Relaxed crystal structures

PrAuSbAs (P4/nmm), relaxed in r2SCAN:
{"group": "P4/nmm", "origin": 2, "cell": {"a": 4.259, "c": 10.53}, "sites": [["Pr", "2c", 0.25, 0.25, 0.2481], ["Au", "2a", 0.75, 0.25, 0], ["Sb", "2b", 0.75, 0.25, 0.5], ["As", "2c", 0.25, 0.25, 0.83]]}

HfAuGeAs (P4/nmm), relaxed in r2SCAN:
{"group": "P4/nmm", "origin": 2, "cell": {"a": 3.782, "c": 10.266}, "sites": [["Hf", "2c", 0.25, 0.25, 0.2906], ["Au", "2a", 0.75, 0.25, 0], ["Ge", "2b", 0.75, 0.25, 0.5], ["As", "2c", 0.25, 0.25, 0.7871]]}

HfTiReAu (P4/nmm), relaxed in r2SCAN:
{"group": "P4/nmm", "origin": 2, "cell": {"a": 4.544, "c": 6.613}, "sites": [["Ti", "2a", 0.75, 0.25, 0], ["Hf", "2b", 0.75, 0.25, 0.5], ["Re", "2c", 0.25, 0.25, 0.237], ["Au", "2c", 0.25, 0.25, 0.77]]}

HfTiWAu (P4/nmm), relaxed in r2SCAN:
{"group": "P4/nmm", "origin": 2, "cell": {"a": 4.601, "c": 6.561}, "sites": [["Ti", "2a", 0.75, 0.25, 0], ["Hf", "2b", 0.75, 0.25, 0.5], ["W", "2c", 0.25, 0.25, 0.236], ["Au", "2c", 0.25, 0.25, 0.7637]]}

HfTiReAu (P4/nmm), relaxed in r2SCAN:
{"group": "P4/nmm", "origin": 2, "cell": {"a": 4.62, "c": 6.452}, "sites": [["Au", "2a", 0.75, 0.25, 0], ["Re", "2b", 0.75, 0.25, 0.5], ["Hf", "2c", 0.25, 0.25, 0.2577], ["Ti", "2c", 0.25, 0.25, 0.7224]]}

ScTiOsAu (P4/nmm), relaxed in PBEsol:
{"group": "P4/nmm", "origin": 2, "cell": {"a": 4.396, "c": 6.836}, "sites": [["Au", "2a", 0.75, 0.25, 0], ["Os", "2b", 0.75, 0.25, 0.5], ["Sc", "2c", 0.25, 0.25, 0.2581], ["Ti", "2c", 0.25, 0.25, 0.7133]]}

TiTaReAu (P4/nmm), relaxed in PBEsol:
{"group": "P4/nmm", "origin": 2, "cell": {"a": 4.516, "c": 6.346}, "sites": [["Au", "2a", 0.75, 0.25, 0], ["Re", "2b", 0.75, 0.25, 0.5], ["Ta", "2c", 0.25, 0.25, 0.2684], ["Ti", "2c", 0.25, 0.25, 0.7321]]}

HfTiWAu (P4/nmm), relaxed in r2SCAN:
{"group": "P4/nmm", "origin": 2, "cell": {"a": 4.67, "c": 6.469}, "sites": [["Au", "2a", 0.75, 0.25, 0], ["W", "2b", 0.75, 0.25, 0.5], ["Hf", "2c", 0.25, 0.25, 0.2543], ["Ti", "2c", 0.25, 0.25, 0.722]]}

HfTiMoAu (P4/nmm), relaxed in r2SCAN:
{"group": "P4/nmm", "origin": 2, "cell": {"a": 4.683, "c": 6.401}, "sites": [["Au", "2a", 0.75, 0.25, 0], ["Mo", "2b", 0.75, 0.25, 0.5], ["Hf", "2c", 0.25, 0.25, 0.2565], ["Ti", "2c", 0.25, 0.25, 0.7213]]}

TiTaMoAu (P4/nmm), relaxed in r2SCAN:
{"group": "P4/nmm", "origin": 2, "cell": {"a": 4.625, "c": 6.259}, "sites": [["Au", "2a", 0.75, 0.25, 0], ["Mo", "2b", 0.75, 0.25, 0.5], ["Ta", "2c", 0.25, 0.25, 0.267], ["Ti", "2c", 0.25, 0.25, 0.7321]]}

TaNbMoAu (P4/nmm), relaxed in r2SCAN:
{"group": "P4/nmm", "origin": 2, "cell": {"a": 4.683, "c": 6.273}, "sites": [["Au", "2a", 0.75, 0.25, 0], ["Mo", "2b", 0.75, 0.25, 0.5], ["Ta", "2c", 0.25, 0.25, 0.265], ["Nb", "2c", 0.25, 0.25, 0.7333]]}

NbVMoAu (P4/nmm), relaxed in PBEsol:
{"group": "P4/nmm", "origin": 2, "cell": {"a": 4.542, "c": 6.114}, "sites": [["Au", "2a", 0.75, 0.25, 0], ["Mo", "2b", 0.75, 0.25, 0.5], ["V", "2c", 0.25, 0.25, 0.2783], ["Nb", "2c", 0.25, 0.25, 0.7378]]}

TiNbWAu (P4/nmm), relaxed in r2SCAN:
{"group": "P4/nmm", "origin": 2, "cell": {"a": 4.627, "c": 6.303}, "sites": [["Au", "2a", 0.75, 0.25, 0], ["W", "2b", 0.75, 0.25, 0.5], ["Nb", "2c", 0.25, 0.25, 0.2672], ["Ti", "2c", 0.25, 0.25, 0.7336]]}

LuScOsAu (P4/nmm), relaxed in r2SCAN:
{"group": "P4/nmm", "origin": 2, "cell": {"a": 4.732, "c": 6.678}, "sites": [["Sc", "2a", 0.75, 0.25, 0], ["Lu", "2b", 0.75, 0.25, 0.5], ["Os", "2c", 0.25, 0.25, 0.239], ["Au", "2c", 0.25, 0.25, 0.7636]]}

LuScRuAu (P4/nmm), relaxed in PBEsol:
{"group": "P4/nmm", "origin": 2, "cell": {"a": 4.633, "c": 6.853}, "sites": [["Au", "2a", 0.75, 0.25, 0], ["Ru", "2b", 0.75, 0.25, 0.5], ["Lu", "2c", 0.25, 0.25, 0.2655], ["Sc", "2c", 0.25, 0.25, 0.7241]]}

HfZrMoAu (P4/nmm), relaxed in r2SCAN:
{"group": "P4/nmm", "origin": 2, "cell": {"a": 4.807, "c": 6.562}, "sites": [["Au", "2a", 0.75, 0.25, 0], ["Mo", "2b", 0.75, 0.25, 0.5], ["Hf", "2c", 0.25, 0.25, 0.266], ["Zr", "2c", 0.25, 0.25, 0.7368]]}

LuScTcAu (P4/nmm), relaxed in PBEsol:
{"group": "P4/nmm", "origin": 2, "cell": {"a": 4.738, "c": 6.578}, "sites": [["Au", "2a", 0.75, 0.25, 0], ["Tc", "2b", 0.75, 0.25, 0.5], ["Lu", "2c", 0.25, 0.25, 0.2627], ["Sc", "2c", 0.25, 0.25, 0.7284]]}

HfZrWAu (P4/nmm), relaxed in r2SCAN:
{"group": "P4/nmm", "origin": 2, "cell": {"a": 4.791, "c": 6.644}, "sites": [["Au", "2a", 0.75, 0.25, 0], ["W", "2b", 0.75, 0.25, 0.5], ["Hf", "2c", 0.25, 0.25, 0.2655], ["Zr", "2c", 0.25, 0.25, 0.7375]]}

HfNbMoAu (P4/nmm), relaxed in r2SCAN:
{"group": "P4/nmm", "origin": 2, "cell": {"a": 4.732, "c": 6.415}, "sites": [["Au", "2a", 0.75, 0.25, 0], ["Mo", "2b", 0.75, 0.25, 0.5], ["Hf", "2c", 0.25, 0.25, 0.2553], ["Nb", "2c", 0.25, 0.25, 0.7255]]}
